Relaxed surfaces of C2N9B9 (Pm)

Miller indices refer to the conventional cell with roughly a = 13.0 Å, b = 12.5 Å, c = 3.7 Å, beta = 113.1°. A slab's termination, or an adsorbate's site, needn't be the most stable one. Unless it was free, the lattice is the bulk crystal's, which may come from another functional.

A (001) slab (81 B, 18 C and 81 N atoms), relaxed in r2SCAN with the first 60 atoms held:
180
Lattice="12.491 0 0 0 12.9805 0 0 0 20.1035" pbc="T T F"
N 3.762 0.733 10.05
N 6.245 0.74 10.048
N 8.729 0.733 10.05
C 1.214 2.166 10.045
B 3.726 2.168 10.048
B 6.245 2.182 10.048
B 8.765 2.168 10.048
C 11.277 2.166 10.045
C 0 2.878 10.036
N 2.446 2.876 10.043
N 4.982 2.898 10.046
N 7.509 2.898 10.046
N 10.045 2.876 10.043
B 2.471 4.337 10.046
B 4.989 4.338 10.048
B 7.502 4.338 10.048
B 10.02 4.337 10.046
B 0 4.386 10.047
N 1.249 5.092 10.043
N 3.733 5.051 10.046
N 6.245 5.054 10.047
N 8.758 5.051 10.046
N 11.242 5.092 10.043
B 1.25 6.531 10.05
B 3.738 6.501 10.05
B 6.245 6.496 10.05
B 8.753 6.501 10.05
B 11.241 6.531 10.05
N 2.498 7.244 10.05
N 4.994 7.216 10.049
N 7.497 7.216 10.049
N 9.993 7.244 10.05
B 2.527 0.004 10.057
B 5.006 0.014 10.051
B 7.485 0.014 10.051
B 9.964 0.004 10.057
C 0 0.063 10.059
C 1.223 0.759 10.056
C 11.268 0.759 10.056
N 0 7.252 10.051
B 0 8.696 10.056
B 2.494 8.688 10.055
B 4.996 8.659 10.053
B 7.495 8.659 10.053
B 9.997 8.688 10.055
N 1.244 9.423 10.056
N 3.752 9.389 10.054
N 6.245 9.381 10.052
N 8.739 9.389 10.054
N 11.247 9.423 10.056
B 3.757 10.827 10.057
B 6.245 10.825 10.053
B 8.734 10.827 10.057
B 1.251 10.872 10.062
B 11.24 10.872 10.062
N 0 11.624 10.067
N 2.514 11.551 10.063
N 5.002 11.551 10.052
N 7.489 11.551 10.052
N 9.976 11.551 10.063
C 1.214 0.731 6.577
B 3.726 0.732 6.598
B 6.245 0.746 6.606
B 8.765 0.732 6.598
C 11.277 0.731 6.577
C 0 1.442 6.574
N 2.446 1.44 6.588
N 10.045 1.44 6.588
N 4.981 1.461 6.603
N 7.51 1.461 6.603
B 2.471 2.901 6.597
B 4.989 2.902 6.607
B 7.502 2.902 6.607
B 10.02 2.901 6.597
B 0 2.95 6.592
N 3.733 3.615 6.604
N 6.245 3.618 6.608
N 8.758 3.615 6.604
N 1.249 3.656 6.594
N 11.242 3.656 6.594
B 1.25 5.095 6.603
B 3.739 5.065 6.61
B 6.245 5.06 6.613
B 8.752 5.065 6.61
B 11.241 5.095 6.603
N 0 5.816 6.603
N 2.498 5.808 6.607
N 4.994 5.78 6.612
N 7.497 5.78 6.612
N 9.993 5.808 6.607
B 4.996 7.223 6.614
B 7.495 7.223 6.614
B 0 7.259 6.605
B 2.495 7.252 6.609
B 9.996 7.252 6.609
N 6.245 7.945 6.614
N 1.244 7.986 6.604
N 3.752 7.953 6.61
N 8.739 7.953 6.61
N 11.247 7.986 6.604
B 1.252 9.434 6.598
B 3.757 9.391 6.608
B 6.245 9.389 6.613
B 8.734 9.391 6.608
B 11.239 9.434 6.598
N 2.514 10.114 6.599
N 5.002 10.115 6.609
N 7.489 10.115 6.609
N 9.977 10.114 6.599
N 0 10.187 6.588
B 2.527 11.549 6.592
B 9.964 11.549 6.592
C 0 11.608 6.577
B 5.006 11.558 6.607
B 7.485 11.558 6.607
C 1.223 12.303 6.577
N 3.762 12.277 6.598
N 6.245 12.284 6.606
N 8.729 12.277 6.598
C 11.268 12.303 6.577
N 2.514 0.034 13.524
N 5.002 0.034 13.501
N 7.489 0.034 13.501
N 9.977 0.034 13.524
N 0 0.108 13.537
C 0 1.527 13.536
B 2.527 1.468 13.521
B 5.006 1.477 13.499
B 7.485 1.477 13.499
B 9.964 1.468 13.521
C 1.223 2.223 13.534
N 3.762 2.197 13.506
N 6.245 2.203 13.495
N 8.729 2.197 13.506
C 11.268 2.223 13.534
C 1.215 3.629 13.523
B 3.727 3.631 13.502
B 6.245 3.645 13.493
B 8.764 3.631 13.502
C 11.276 3.629 13.523
C 0 4.342 13.519
N 2.447 4.34 13.509
N 10.044 4.34 13.509
N 4.982 4.361 13.495
N 7.509 4.361 13.495
B 0 5.85 13.506
B 2.471 5.8 13.5
B 4.989 5.802 13.49
B 7.502 5.802 13.49
B 10.02 5.8 13.5
N 3.733 6.515 13.493
N 6.245 6.518 13.489
N 8.758 6.515 13.493
N 1.249 6.555 13.502
N 11.242 6.555 13.502
B 1.25 7.995 13.499
B 3.738 7.965 13.492
B 6.245 7.96 13.488
B 8.753 7.965 13.492
B 11.241 7.995 13.499
N 0 8.716 13.503
N 2.498 8.708 13.498
N 4.994 8.68 13.491
N 7.497 8.68 13.491
N 9.993 8.708 13.498
B 4.996 10.123 13.494
B 7.495 10.123 13.494
B 0 10.16 13.508
B 2.494 10.152 13.503
B 9.997 10.152 13.503
N 6.245 10.845 13.495
N 1.244 10.886 13.513
N 3.752 10.853 13.502
N 8.739 10.853 13.502
N 11.247 10.886 13.513
B 1.251 12.336 13.523
B 3.757 12.291 13.507
B 6.245 12.289 13.497
B 8.734 12.291 13.507
B 11.24 12.336 13.523
